Relaxed point defects in Tl2ZnGeTe4 (I-42m)

Each is one defect in a periodic cell, named by the atoms that it adds and removes. Nearby atoms may have rearranged, and its site needn't be the most stable one. Unless it was free, the lattice is the bulk crystal's, which may come from another functional.

One interstitial Ge atom (Ge7Te24Tl12Zn6, charge +2), relaxed in r2SCAN+rVV10:
49
Lattice="4.2232 4.2232 10.2381 -4.2232 -4.2232 10.2381 8.4465 -8.4465 0" pbc="T T T"
Te 2.719 -2.929 1.607
Te 5.695 -5.663 1.796
Ge 2.618 -0.649 3.139
Ge 4.187 -4.246 3.411
Zn 8.075 -8.49 3.477
Te 5.543 -2.723 5.017
Te 2.757 -5.641 5.07
Te 6.827 -6.938 5.174
Te 1.174 -1.492 5.359
Tl 4.107 -0.034 6.737
Tl 4.177 -8.52 6.793
Zn 4.179 -4.211 6.804
Tl 8.389 -4.21 6.807
Ge 8.195 -8.346 6.919
Tl -0.169 -4.215 7.003
Te 9.758 -6.935 8.423
Te 1.495 -7.026 8.473
Te 5.659 -5.628 8.547
Te 7.046 -1.459 8.452
Te 6.891 -9.869 8.584
Te 2.739 -2.778 8.578
Tl 4.151 -0.014 10.093
Tl 4.203 -8.378 10.175
Zn 8.348 -8.335 10.206
Ge 4.261 -4.156 10.204
Ge 4.133 4.088 10.183
Tl 0.122 -4.252 10.298
Tl 8.42 -4.226 10.255
Te 5.657 -2.674 11.836
Te 2.954 -5.666 11.892
Te -2.896 -2.929 11.899
Te 1.475 -1.299 11.863
Te 2.735 2.67 11.88
Te 6.932 -6.987 12.025
Ge 8.427 -8.446 13.609
Tl 8.374 -4.21 13.61
Tl 0.996 -3.87 13.598
Tl 4.245 -8.445 13.703
Zn 4.445 -4.182 13.652
Tl 4.203 -0.005 13.673
Te -1.392 -1.535 15.214
Te 9.815 -7.032 15.293
Te 5.736 -5.731 15.392
Te 2.991 -2.713 15.488
Zn -0.047 -0.061 17.023
Ge 4.332 -4.305 17.087
Te 6.964 -7.065 18.805
Te 1.415 -1.498 18.783
Zn 4.421 -4.384 20.362

One interstitial Ge atom (Ge7Te24Tl12Zn6, charge +3, atomic moments summing to 0.6 μB), relaxed in r2SCAN+rVV10:
49
Lattice="4.2232 4.2232 10.2381 -4.2232 -4.2232 10.2381 8.4465 -8.4465 0" pbc="T T T"
Te 2.713 -2.895 1.65
Te 5.694 -5.645 1.814
Ge 2.579 -0.619 3.086
Zn 7.972 -8.412 3.402
Ge 4.19 -4.238 3.441
Te 5.543 -2.71 5.043
Te 2.766 -5.64 5.094
Te 6.846 -6.924 5.201
Te 1.249 -1.515 5.269
Tl 4.188 -8.517 6.811
Zn 4.184 -4.206 6.835
Tl 4.142 -0.008 6.792
Ge 8.287 -8.332 6.874
Tl -0.168 -4.231 6.875
Tl 8.448 -4.207 6.861
Te 1.469 -6.983 8.435
Te 6.959 -9.893 8.496
Te 9.8 -6.965 8.46
Te 7.049 -1.432 8.485
Te 5.665 -5.621 8.577
Te 2.726 -2.781 8.603
Tl 4.161 -0.049 10.114
Tl 4.256 -8.353 10.167
Zn 8.354 -8.398 10.206
Tl 0.084 -4.251 10.207
Ge 4.249 -4.158 10.224
Ge 4.133 4.069 10.175
Tl 8.418 -4.225 10.286
Te 5.515 -11.351 11.908
Te 2.921 -5.672 11.915
Te 5.656 -2.681 11.854
Te 1.455 -1.357 11.92
Te 2.727 2.645 11.869
Te 6.935 -7.015 12
Ge 8.401 -8.458 13.632
Zn 4.454 -4.213 13.645
Tl 8.342 -4.217 13.633
Tl 0.948 -3.922 13.599
Tl 4.189 -0.014 13.634
Tl 4.208 -8.401 13.742
Te -1.406 -1.544 15.248
Te 9.794 -7.021 15.289
Te 5.731 -5.721 15.418
Te 2.938 -2.719 15.427
Zn -0.042 -0.058 17.034
Ge 4.292 -4.287 17.073
Te 6.976 -7.06 18.822
Te 1.436 -1.496 18.785
Zn 4.497 -4.389 20.34

Te in place of one Zn atom (Ge6Te25Tl12Zn5, charge +2), relaxed in r2SCAN+rVV10:
48
Lattice="4.2232 4.2232 10.2381 -4.2232 -4.2232 10.2381 8.4465 -8.4465 0" pbc="T T T"
Te 5.701 -5.652 1.772
Te 2.732 -2.799 1.774
Ge 4.214 -4.231 3.409
Te -0.037 -0.071 3.374
Te 2.845 -5.71 5.071
Te 5.595 -2.751 5.054
Te 7.003 -6.939 5.488
Te 1.519 -1.487 5.512
Tl 4.214 -8.557 6.832
Tl -0.073 -4.277 6.84
Zn 4.234 -4.234 6.817
Tl 4.27 0.119 6.844
Tl 8.522 -4.148 6.857
Ge 0.009 -0.005 7.087
Te 1.401 -7.006 8.452
Te 5.696 -5.679 8.537
Te 2.742 -2.797 8.525
Te 7.05 -1.439 8.481
Te 9.872 -6.928 8.64
Te -1.426 -1.527 8.634
Zn 0.006 -8.43 10.241
Tl 4.145 -8.349 10.181
Ge 4.214 -4.234 10.205
Tl 4.266 -0.106 10.17
Tl 0.068 -4.303 10.262
Tl 8.368 -4.159 10.268
Zn 0 0.001 10.319
Te 2.743 2.671 11.603
Te 5.641 -11.178 11.696
Te 5.615 -2.76 11.85
Te 2.82 -5.693 11.878
Te 6.961 -7.014 12.024
Te 1.473 -1.448 12.024
Tl 0.078 -4.24 13.618
Zn 4.227 -4.218 13.62
Tl 8.349 -4.202 13.619
Ge -0.007 -0.008 13.645
Tl 4.196 -8.329 13.711
Tl 4.255 -0.133 13.696
Te 9.873 -6.966 15.238
Te -1.416 -1.478 15.28
Te 5.682 -5.646 15.373
Te 2.764 -2.802 15.372
Ge 4.218 -4.229 17.044
Zn 0.015 0.007 16.982
Te 6.976 -6.989 18.719
Te 1.488 -1.44 18.732
Ge 8.43 -8.456 20.275

Te in place of one Zn atom (Ge6Te25Tl12Zn5, charge +1, atomic moments summing to 0.6 μB), relaxed in r2SCAN+rVV10:
48
Lattice="4.2232 4.2232 10.2381 -4.2232 -4.2232 10.2381 8.4465 -8.4465 0" pbc="T T T"
Te 5.699 -5.651 1.739
Te 2.743 -2.802 1.738
Ge 4.215 -4.233 3.385
Te 8.451 -8.437 3.538
Te 5.607 -2.772 5.038
Te 2.84 -5.692 5.06
Te 6.924 -6.908 5.501
Te 1.522 -1.539 5.5
Tl 4.215 -8.547 6.839
Tl -0.107 -4.247 6.842
Zn 4.236 -4.229 6.814
Tl 4.255 0.102 6.842
Tl 8.562 -4.189 6.852
Ge 0.013 0.012 7.128
Te 1.403 -7.001 8.429
Te 5.694 -5.683 8.528
Te 2.746 -2.793 8.518
Te 7.051 -1.449 8.451
Te -1.468 -1.534 8.709
Te 9.922 -6.915 8.751
Zn 0.01 -8.437 10.214
Tl 4.156 -8.37 10.189
Ge 4.214 -4.236 10.208
Tl 4.273 -0.091 10.177
Tl 0.062 -4.287 10.255
Tl 8.377 -4.169 10.26
Zn -0.009 -0.008 10.33
Te 5.661 -11.189 11.616
Te 2.728 2.664 11.555
Te 2.811 -5.693 11.888
Te 5.623 -2.763 11.86
Te 6.957 -7.006 12.041
Te 1.472 -1.455 12.045
Tl 0.029 -4.274 13.622
Zn 4.227 -4.219 13.612
Tl 8.403 -4.177 13.615
Ge 8.439 -8.452 13.651
Tl 4.189 -8.372 13.698
Tl 4.257 -0.084 13.682
Te 9.876 -6.957 15.234
Te -1.42 -1.481 15.278
Te 5.679 -5.652 15.356
Te 2.767 -2.798 15.356
Ge 4.22 -4.229 17.023
Zn 0.016 0.014 16.974
Te 6.985 -6.987 18.71
Te 1.473 -1.453 18.709
Ge -0.024 -0.028 20.286

Te in place of one Tl atom (Ge6Te25Tl11Zn6, charge +3), relaxed in r2SCAN+rVV10:
48
Lattice="4.2232 4.2232 10.2381 -4.2232 -4.2232 10.2381 8.4465 -8.4465 0" pbc="T T T"
Zn 4.156 -4.161 0.013
Te 5.811 -5.552 1.642
Te 2.772 -2.756 1.806
Zn 8.392 -8.373 3.427
Ge 4.303 -4.175 3.394
Te 2.857 -5.74 4.93
Te 6.956 -6.958 5.165
Te 5.625 -2.805 5.168
Te 1.393 -1.407 5.178
Tl 4.246 -8.475 6.59
Ge 8.392 -8.403 6.831
Zn 4.128 -4.336 6.793
Tl -0.013 -4.218 6.788
Tl 8.465 -4.233 6.926
Tl 4.24 -0.01 6.905
Te 6.943 -9.844 8.533
Te 1.477 -7.037 8.509
Te 9.835 -7.005 8.5
Te 2.721 -2.851 8.537
Te 7.07 -1.458 8.522
Te 5.595 -5.832 8.658
Te 4.209 -8.351 10.184
Ge -4.177 -4.212 10.221
Ge 4.165 -4.243 10.21
Tl 8.489 -4.21 10.236
Tl 4.208 0.002 10.221
Tl -0.027 -4.218 10.311
Zn 0.068 -0.046 10.252
Te 5.558 -11.011 11.818
Te 2.908 -5.928 11.807
Te 5.571 -2.819 11.843
Te 6.885 -7.103 11.896
Te 2.881 2.805 11.875
Te 1.442 -1.485 12.034
Tl 8.453 -4.218 13.469
Ge 8.364 -8.526 13.637
Zn 4.335 -4.287 13.676
Tl -0.03 -4.232 13.75
Tl 4.224 -0.013 13.656
Tl 4.228 -8.477 13.89
Te 9.819 -6.955 15.153
Te 5.729 -5.735 15.406
Te 2.836 -2.85 15.394
Te -1.398 -1.441 15.427
Zn 8.546 -8.334 17.043
Ge 4.276 -4.299 17.063
Te 1.502 -1.383 18.788
Te 7.084 -6.86 18.885

Te in place of one Tl atom (Ge6Te25Tl11Zn6, charge +1), loosely relaxed in r2SCAN+rVV10:
48
Lattice="4.2232 4.2232 10.2381 -4.2232 -4.2232 10.2381 8.4465 -8.4465 0" pbc="T T T"
Te 5.735 -5.589 1.565
Te 2.746 -2.78 1.654
Ge 4.235 -4.169 3.306
Zn 8.398 -8.432 3.372
Te 2.89 -5.668 4.965
Te 5.584 -2.684 4.961
Te 6.913 -7.114 5.139
Te 1.475 -1.43 5.06
Tl -0.012 -4.227 6.666
Zn 4.254 -4.196 6.736
Ge -0.018 -0.092 6.751
Tl 4.234 -0.01 6.752
Tl 4.24 -8.442 7.318
Tl 8.45 -4.182 7.378
Te 9.827 -7.06 8.388
Te 1.416 -6.907 8.371
Te -1.412 -1.551 8.415
Te 7.055 -1.378 8.427
Te 5.693 -5.619 8.503
Te 2.74 -2.795 8.474
Zn 0.007 -8.325 10.112
Tl 0.009 -4.232 10.134
Ge 4.233 -4.193 10.108
Zn 0.02 -0.103 10.112
Tl 4.199 0.005 10.101
Tl 8.452 -4.221 10.685
Te 4.237 -8.44 11.428
Te 5.556 -11.167 11.8
Te 6.946 -7.082 11.805
Te 2.901 -5.74 11.802
Te 5.582 -2.758 11.816
Te 2.867 2.745 11.828
Te 1.484 -1.449 11.891
Tl -0.005 -4.225 13.522
Ge -0.013 -0.075 13.547
Zn 4.288 -4.263 13.605
Tl 4.238 -0.009 13.585
Tl 8.417 -4.24 13.948
Tl 4.209 -8.491 14.574
Te 9.791 -7.006 15.172
Te -1.349 -1.547 15.224
Te 2.754 -2.808 15.279
Te 5.733 -5.609 15.388
Ge 4.223 -4.159 16.982
Zn 0.006 -0.021 16.971
Te 7.01 -7.053 18.736
Te 1.491 -1.439 18.722
Ge -0.006 -0.044 20.355

Te in place of one Tl atom (Ge6Te25Tl11Zn6, charge +2, atomic moments summing to 0.6 μB), relaxed in r2SCAN+rVV10:
48
Lattice="4.2232 4.2232 10.2381 -4.2232 -4.2232 10.2381 8.4465 -8.4465 0" pbc="T T T"
Te 5.737 -5.621 1.583
Te 2.774 -2.787 1.652
Zn 8.435 -8.439 3.344
Ge 4.232 -4.2 3.303
Te 5.644 -2.748 4.946
Te 2.881 -5.678 4.968
Te 1.5 -1.419 5.047
Te 6.971 -7.052 5.093
Tl -0.005 -4.223 6.658
Zn 4.278 -4.237 6.738
Ge 0.027 -0.052 6.732
Tl 4.23 -0.013 6.779
Tl 4.235 -8.443 7.23
Tl 8.445 -4.193 7.451
Te 1.409 -6.949 8.336
Te 9.839 -7.036 8.407
Te -1.408 -1.512 8.359
Te 7.044 -1.411 8.442
Te 5.704 -5.671 8.511
Te 2.776 -2.823 8.472
Zn 0.028 -8.351 10.11
Tl 0.007 -4.233 10.103
Ge 4.255 -4.223 10.115
Zn -0.005 -0.097 10.102
Tl 4.208 0.006 10.12
Tl 8.446 -4.229 10.708
Te 4.229 -8.449 11.567
Te 5.585 -11.166 11.776
Te 6.939 -7.064 11.815
Te 2.876 -5.741 11.805
Te 5.579 -2.762 11.819
Te 2.868 2.753 11.83
Te 1.46 -1.448 11.884
Tl -0.002 -4.227 13.528
Ge -0.007 -0.047 13.537
Zn 4.262 -4.234 13.599
Tl 4.229 -0.009 13.588
Tl 8.42 -4.229 13.943
Tl 4.225 -8.483 14.663
Te 9.797 -6.997 15.176
Te -1.399 -1.487 15.21
Te 2.724 -2.814 15.284
Te 5.69 -5.65 15.351
Zn 8.418 -8.415 16.976
Ge 4.182 -4.194 16.974
Te 6.984 -6.996 18.745
Te 1.455 -1.41 18.708
Ge 8.413 -8.466 20.348

Te in place of one Ge atom (Ge5Te25Tl12Zn6, charge +2), relaxed in r2SCAN+rVV10:
48
Lattice="4.2232 4.2232 10.2381 -4.2232 -4.2232 10.2381 8.4465 -8.4465 0" pbc="T T T"
Zn 4.229 -4.198 0.076
Te 5.705 -5.651 1.8
Te 2.736 -2.788 1.813
Ge 4.237 -4.21 3.439
Zn 0.002 -0.051 3.496
Te 2.883 -5.659 5.14
Te 5.643 -2.737 5.08
Te 7.061 -6.962 5.193
Te 1.526 -1.416 5.23
Tl 4.417 -8.24 6.826
Tl 8.35 -4.239 6.846
Tl 0.12 -4.108 6.816
Ge 0.053 0.04 6.847
Zn 4.289 -4.189 6.869
Tl 4.226 -0.094 6.879
Te -1.386 -1.446 8.443
Te 9.906 -6.928 8.494
Te 1.394 -6.95 8.556
Te 5.725 -5.64 8.64
Te 2.8 -2.788 8.622
Te 7.051 -1.461 8.585
Te 12.48 -4.289 10.126
Tl 4.164 -8.463 10.198
Zn 0.023 -0.002 10.182
Tl 8.468 -4.261 10.294
Tl -0.013 -4.204 10.264
Ge 4.235 -4.236 10.266
Tl 4.17 0.02 10.29
Te 5.557 -11.293 11.919
Te 6.963 -7.021 11.898
Te 2.857 -5.702 11.944
Te 5.641 -2.763 11.908
Te 1.485 -1.492 11.894
Te 2.586 2.503 12.493
Ge -0.001 -0.036 13.466
Tl 0.052 -4.319 13.604
Zn 4.117 -4.09 13.614
Tl 8.331 -4.105 13.645
Tl 4.235 -8.365 13.702
Tl 4.338 -0.159 13.745
Te 9.959 -6.909 14.941
Te -1.421 -1.549 15.033
Te 2.77 -2.821 15.507
Te 5.748 -5.653 15.599
Zn -0.28 -0.31 16.96
Ge 4.226 -4.221 17.191
Te 6.947 -6.812 18.179
Te 1.504 -1.396 18.511

Te in place of one Ge atom (Ge5Te25Tl12Zn6, charge +1, atomic moments summing to 0.6 μB), relaxed in r2SCAN+rVV10:
48
Lattice="4.2232 4.2232 10.2381 -4.2232 -4.2232 10.2381 8.4465 -8.4465 0" pbc="T T T"
Zn 4.222 -4.226 0.038
Te 5.698 -5.656 1.784
Te 2.736 -2.797 1.775
Ge 4.221 -4.22 3.42
Zn 8.436 -8.454 3.526
Te 2.856 -5.674 5.107
Te 5.622 -2.75 5.064
Te 7 -6.977 5.229
Te 1.484 -1.431 5.224
Tl 4.326 -8.366 6.821
Tl 0.071 -4.166 6.804
Zn 4.256 -4.201 6.846
Tl 8.408 -4.239 6.825
Tl 4.19 -0.053 6.832
Ge 0.015 0.012 6.855
Te 1.398 -6.98 8.522
Te 9.873 -6.952 8.482
Te -1.404 -1.471 8.471
Te 7.049 -1.47 8.531
Te 5.692 -5.643 8.614
Te 2.771 -2.794 8.601
Tl 4.176 -8.44 10.207
Zn 0.013 -0.001 10.199
Tl 4.202 -0.009 10.226
Te 4.162 4.159 10.233
Tl -0.024 -4.253 10.254
Ge 4.218 -4.228 10.255
Tl 8.443 -4.214 10.277
Te 6.96 -7.013 11.915
Te 2.831 -5.683 11.93
Te 5.619 -2.763 11.904
Te 1.479 -1.465 11.916
Te 5.644 -11.182 12.074
Te 2.673 2.642 12.281
Ge -0.004 -0.016 13.511
Tl 0.037 -4.252 13.615
Tl 8.366 -4.181 13.636
Tl 4.225 -8.383 13.707
Zn 4.234 -4.222 13.667
Tl 4.251 -0.092 13.71
Te 9.87 -6.972 15.11
Te -1.395 -1.479 15.155
Te 5.702 -5.644 15.486
Te 2.765 -2.804 15.476
Zn 0.003 -0.025 16.919
Ge 4.225 -4.228 17.129
Te 6.945 -6.913 18.442
Te 1.566 -1.499 18.458

Zn in place of one Te atom (Ge6Te23Tl12Zn7, charge +2), relaxed in r2SCAN+rVV10:
48
Lattice="4.2232 4.2232 10.2381 -4.2232 -4.2232 10.2381 8.4465 -8.4465 0" pbc="T T T"
Ge 0.168 0.136 0.437
Te 5.745 -5.587 1.733
Te 2.814 -2.777 1.715
Zn 8.974 -7.9 2.927
Ge 4.252 -4.196 3.391
Zn -1.178 -1.339 3.956
Te 7.121 -7.037 4.738
Te 1.432 -1.307 4.773
Te 2.879 -5.671 5.058
Te 5.621 -2.717 5.05
Ge 8.518 -8.347 6.611
Tl 0.054 -4.218 6.728
Tl 8.37 -4.171 6.749
Tl 4.207 -8.467 6.843
Zn 4.249 -4.2 6.804
Tl 4.309 0.059 6.834
Te 9.888 -6.92 8.269
Te -1.303 -1.361 8.289
Te 1.437 -6.939 8.436
Te 7.106 -1.429 8.448
Te 2.787 -2.732 8.542
Te 5.73 -5.626 8.567
Zn 0.082 0.084 10.087
Tl 4.332 0.062 10.148
Zn 0.063 -8.408 10.199
Tl 4.274 -8.289 10.209
Ge 4.271 -4.152 10.178
Tl 0.103 -4.1 10.184
Tl 8.543 -4.115 10.198
Te 2.669 2.582 11.653
Te 7.069 -6.975 11.901
Te 2.863 -5.606 11.854
Te 5.671 -2.719 11.851
Te 1.506 -1.349 11.906
Tl 4.309 -8.162 13.622
Zn 4.293 -4.162 13.637
Tl 8.31 -4.162 13.56
Tl 0.213 -4.13 13.565
Tl 4.285 -0.197 13.579
Ge 0.034 0.034 13.58
Te -1.354 -1.401 15.272
Te 9.754 -7.055 15.43
Te 5.731 -5.626 15.402
Te 2.785 -2.748 15.403
Ge 4.26 -4.188 17.038
Zn -0.167 -0.189 17.348
Te 7.161 -6.968 19.084
Te 1.507 -1.297 19.071

Zn in place of one Te atom (Ge6Te23Tl12Zn7, charge +4), loosely relaxed in r2SCAN+rVV10:
48
Lattice="4.2232 4.2232 10.2381 -4.2232 -4.2232 10.2381 8.4465 -8.4465 0" pbc="T T T"
Zn 4.278 -4.28 0.143
Te 5.755 -5.707 1.897
Te 2.801 -2.823 1.864
Ge 4.298 -4.224 3.495
Zn -0.484 -0.569 3.797
Te 7.014 -7.034 5.199
Te 2.844 -5.624 5.193
Te 5.648 -2.73 5.164
Te 1.496 -1.451 5.204
Tl 4.187 -7.79 6.905
Tl 0.171 -4.167 6.852
Tl 8.362 -4.205 6.899
Ge 0.065 0.021 6.857
Zn 4.228 -4.081 6.952
Tl 4.247 -0.084 6.953
Zn 5.01 -10.352 7.405
Te 9.861 -6.963 8.511
Te 1.409 -6.985 8.593
Te -1.208 -1.478 8.627
Te 7.117 -1.486 8.595
Te 5.699 -5.6 8.706
Te 2.721 -2.764 8.735
Ge 4.082 3.802 9.946
Tl 4.35 -0.129 10.291
Tl 4.086 -8.327 10.372
Zn 8.534 -8.226 10.413
Tl 0.095 -4.282 10.412
Ge 4.195 -4.203 10.354
Tl 8.384 -4.179 10.399
Te 2.811 2.672 11.834
Te 2.809 -5.668 12.019
Te 5.639 -2.777 11.982
Te 6.927 -6.95 12.077
Te 1.436 -1.377 12.082
Ge 8.341 -8.447 13.693
Tl 4.256 -0.193 13.713
Tl 4.21 -8.324 13.812
Tl 8.333 -4.252 13.751
Tl 0.08 -4.194 13.76
Zn 4.273 -4.231 13.772
Te -1.46 -1.51 15.332
Te 1.527 1.437 15.259
Te 5.739 -5.655 15.532
Te 2.777 -2.809 15.544
Zn 0.108 -0.317 16.982
Ge 4.261 -4.243 17.17
Te 7.079 -7.073 18.799
Te 1.627 -1.544 18.751

Zn in place of one Te atom (Ge6Te23Tl12Zn7, charge -2), relaxed in r2SCAN+rVV10:
48
Lattice="4.2232 4.2232 10.2381 -4.2232 -4.2232 10.2381 8.4465 -8.4465 0" pbc="T T T"
Te 2.831 -2.777 1.618
Te 5.666 -5.671 1.665
Zn 8.578 -8.179 3.307
Ge 4.224 -4.221 3.338
Te 1.627 -1.292 4.909
Te 2.801 -5.649 5.011
Te 5.663 -2.804 5.004
Te 6.982 -6.96 5.126
Tl 8.452 -4.261 6.751
Zn 4.193 -4.209 6.755
Ge -0.162 -0.327 6.771
Tl 4.149 -0.067 6.849
Tl 4.152 -8.652 6.933
Tl -0.227 -4.302 6.857
Te 1.386 -7.011 8.349
Te 9.738 -7.11 8.419
Te 7.042 -1.493 8.425
Te 5.636 -5.646 8.531
Te 2.694 -2.786 8.506
Te 6.702 -10.131 9.411
Tl 8.525 -4.376 10.245
Ge 4.203 -4.174 10.179
Tl 4.071 0.162 10.204
Zn 8.453 -8.414 10.302
Tl 4.114 -8.222 10.256
Tl 0.129 -4.205 10.268
Ge -4.126 -4.142 10.266
Zn 5.585 -10.967 11.742
Te 5.645 -2.701 11.774
Te 2.853 -5.614 11.906
Te 2.858 2.836 11.943
Te 7.036 -6.939 12.117
Te 1.566 -1.349 12.085
Tl 4.282 -8.858 13.586
Tl 0.042 -4.19 13.604
Zn 4.331 -4.124 13.584
Tl 8.592 -4.155 13.684
Ge 0.058 0.042 13.706
Tl 4.348 0.293 13.692
Te 5.679 -5.659 15.298
Te 2.791 -2.783 15.323
Te -1.343 -1.476 15.299
Te 9.877 -6.956 15.412
Ge 4.195 -4.284 16.974
Zn -0.005 -0.041 17.14
Te 6.878 -7.081 18.777
Te 1.464 -1.547 18.794
Zn 4.237 -4.245 20.379

Zn in place of one Te atom (Ge6Te23Tl12Zn7, charge +1, atomic moments summing to 0.6 μB), loosely relaxed in r2SCAN+rVV10:
48
Lattice="4.2232 4.2232 10.2381 -4.2232 -4.2232 10.2381 8.4465 -8.4465 0" pbc="T T T"
Te 5.753 -5.613 1.724
Te 2.821 -2.764 1.695
Zn 9.058 -7.706 2.977
Ge 4.254 -4.202 3.373
Zn -1.152 -1.205 3.966
Te 7.036 -7.046 4.916
Te 1.421 -1.336 4.887
Te 2.858 -5.662 5.036
Te 5.651 -2.74 5.031
Ge 8.51 -8.372 6.689
Tl 4.195 -8.48 6.839
Tl -0.025 -4.259 6.754
Zn 4.237 -4.193 6.787
Tl 8.45 -4.131 6.794
Tl 4.306 0.054 6.84
Te 9.881 -6.931 8.333
Te 1.449 -6.96 8.415
Te -1.321 -1.386 8.365
Te 7.109 -1.426 8.449
Te 5.724 -5.618 8.54
Te 2.767 -2.739 8.514
Zn 0.082 0.064 10.139
Zn 0.081 -8.407 10.199
Tl 4.301 -8.333 10.195
Ge 4.253 -4.158 10.156
Tl 0.087 -4.121 10.196
Tl 8.57 -4.12 10.225
Tl 4.328 0.096 10.15
Ge -3.974 -3.998 10.59
Te 2.761 2.674 11.674
Te 2.854 -5.637 11.819
Te 5.656 -2.72 11.824
Te 7.052 -6.981 11.919
Te 1.515 -1.375 11.931
Tl 4.287 -8.292 13.619
Tl 0.129 -4.174 13.581
Zn 4.266 -4.181 13.594
Tl 8.307 -4.17 13.569
Tl 4.293 -0.148 13.592
Ge 0.036 0.027 13.586
Te 5.711 -5.628 15.347
Te -1.361 -1.411 15.269
Te 9.783 -7.034 15.395
Te 2.781 -2.774 15.357
Ge 4.256 -4.195 17.015
Zn -0.139 -0.176 17.33
Te 7.074 -6.954 18.949
Te 1.56 -1.368 18.945

Zn in place of one Te atom (Ge6Te23Tl12Zn7, charge +3, atomic moments summing to 0.6 μB), loosely relaxed in r2SCAN+rVV10:
48
Lattice="4.2232 4.2232 10.2381 -4.2232 -4.2232 10.2381 8.4465 -8.4465 0" pbc="T T T"
Zn 4.298 -4.278 0.103
Te 2.808 -2.833 1.823
Te 5.752 -5.715 1.869
Ge 4.29 -4.232 3.469
Zn -0.566 -0.685 3.843
Te 2.826 -5.629 5.148
Te 5.639 -2.741 5.137
Te 7.016 -7.053 5.204
Te 1.467 -1.483 5.255
Tl 4.198 -7.781 6.867
Tl 0.04 -4.261 6.851
Tl 8.421 -4.193 6.898
Zn 4.209 -4.091 6.922
Ge 0.028 -0.004 6.885
Tl 4.268 -0.048 6.941
Zn 4.904 -10.378 7.389
Te 9.844 -6.978 8.512
Te 1.42 -6.997 8.56
Te -1.29 -1.494 8.632
Te 7.12 -1.492 8.574
Te 5.689 -5.586 8.677
Te 2.704 -2.765 8.694
Tl 4.077 -8.358 10.338
Ge -3.884 -4.22 10.339
Ge 4.178 -4.189 10.325
Tl 4.302 -0.016 10.252
Zn 8.511 -8.245 10.401
Tl 0.066 -4.297 10.373
Tl 8.408 -4.226 10.4
Te 2.915 2.759 11.768
Te 2.811 -5.676 11.988
Te 5.631 -2.77 11.951
Te 6.923 -6.977 12.097
Te 1.429 -1.375 12.079
Ge 8.354 -8.458 13.72
Tl 8.375 -4.267 13.729
Tl 0.052 -4.205 13.739
Zn 4.28 -4.234 13.741
Tl 4.256 -0.121 13.658
Tl 4.217 -8.324 13.806
Te 1.514 1.406 15.298
Te -1.455 -1.515 15.354
Te 5.74 -5.654 15.485
Te 2.779 -2.823 15.488
Ge 4.256 -4.251 17.137
Zn 0.021 -0.376 17.157
Te 1.618 -1.565 18.823
Te 7.115 -7.131 18.9

Zn in place of one Te atom (Ge6Te23Tl12Zn7, charge -1, atomic moments summing to 0.6 μB), relaxed in r2SCAN+rVV10:
48
Lattice="4.2232 4.2232 10.2381 -4.2232 -4.2232 10.2381 8.4465 -8.4465 0" pbc="T T T"
Te 5.687 -5.659 1.695
Te 2.813 -2.788 1.679
Zn 8.596 -8.257 3.288
Ge 4.234 -4.224 3.373
Te 2.82 -5.668 5.037
Te 5.646 -2.794 5.041
Te 1.552 -1.34 4.986
Te 7.05 -6.977 5.062
Tl 8.446 -4.294 6.777
Zn 4.208 -4.232 6.79
Ge -0.154 -0.228 6.786
Tl 4.143 -0.062 6.832
Tl 4.188 -8.658 6.887
Tl -0.195 -4.246 6.851
Te 9.747 -7.084 8.434
Te 1.372 -7.008 8.373
Te 2.705 -2.805 8.541
Te 7.031 -1.497 8.462
Te 5.652 -5.668 8.568
Te 6.741 -10.099 9.276
Ge 4.25 -12.637 10.21
Tl 4.062 -8.273 10.195
Ge 4.224 -4.183 10.204
Tl 4.108 0.097 10.188
Zn 8.445 -8.41 10.301
Tl 0.093 -4.268 10.269
Tl 8.49 -4.329 10.257
Zn 5.618 -11.071 11.603
Te 5.646 -2.703 11.81
Te 2.871 -5.628 11.919
Te 2.864 2.808 11.943
Te 7.029 -6.934 12.099
Te 1.544 -1.363 12.067
Tl 4.316 -8.503 13.598
Tl 0.072 -4.131 13.616
Zn 4.326 -4.12 13.623
Tl 8.606 -4.14 13.666
Ge 0.055 0.05 13.691
Tl 4.328 0.191 13.675
Te 5.686 -5.651 15.343
Te -1.374 -1.464 15.266
Te 9.883 -6.956 15.391
Te 2.779 -2.777 15.355
Ge 4.175 -4.283 17.01
Zn -0.002 -0.036 17.102
Te 6.867 -7.082 18.745
Te 1.444 -1.538 18.782
Zn 4.227 -4.243 20.413

Zn in place of one Tl atom (Ge6Te24Tl11Zn7, charge +1), loosely relaxed in r2SCAN+rVV10:
48
Lattice="4.2232 4.2232 10.2381 -4.2232 -4.2232 10.2381 8.4465 -8.4465 0" pbc="T T T"
Te 5.401 -5.688 1.744
Te 2.739 -2.69 1.745
Zn 8.406 -8.439 3.403
Ge 4.16 -4.052 3.483
Te 6.979 -6.997 5.133
Te 2.863 -5.622 5.092
Te 5.647 -2.678 5.073
Te 1.493 -1.364 5.12
Tl 8.372 -4.26 6.739
Ge 8.442 -8.432 6.787
Tl 0.11 -4.159 6.788
Zn 4.269 -4.168 6.849
Tl 4.198 0.046 6.86
Tl 4.304 -8.398 7.083
Te 7.043 -1.458 8.448
Te 1.446 -7.045 8.485
Te 9.825 -6.973 8.458
Te -1.401 -1.434 8.455
Te 5.66 -5.659 8.587
Te 2.761 -2.764 8.59
Zn 8.421 -8.452 10.217
Tl 0.105 -4.237 10.225
Ge 4.217 -4.23 10.228
Tl 4.216 -0.089 10.218
Ge 4.276 3.982 10.184
Tl 8.353 -4.348 10.272
Zn 3.445 -10.057 10.827
Te 5.571 -11.184 11.785
Te 2.823 -5.684 11.878
Te 5.637 -2.771 11.861
Te 2.834 2.702 11.914
Te 6.956 -7.042 11.979
Te 1.466 -1.403 11.974
Ge 8.474 -8.397 13.631
Tl 4.257 -8.208 13.578
Zn 4.221 -4.195 13.631
Tl 0.122 -4.107 13.656
Tl 4.266 -0.008 13.67
Tl 8.386 -4.284 13.765
Te 9.919 -6.942 15.261
Te -1.358 -1.364 15.342
Te 5.681 -5.632 15.385
Te 2.784 -2.75 15.4
Ge 4.227 -4.213 17.048
Zn 0.238 -0.036 17.007
Te 7.048 -7.084 18.834
Te 1.584 -1.514 18.758
Zn 4.11 -4.135 20.425
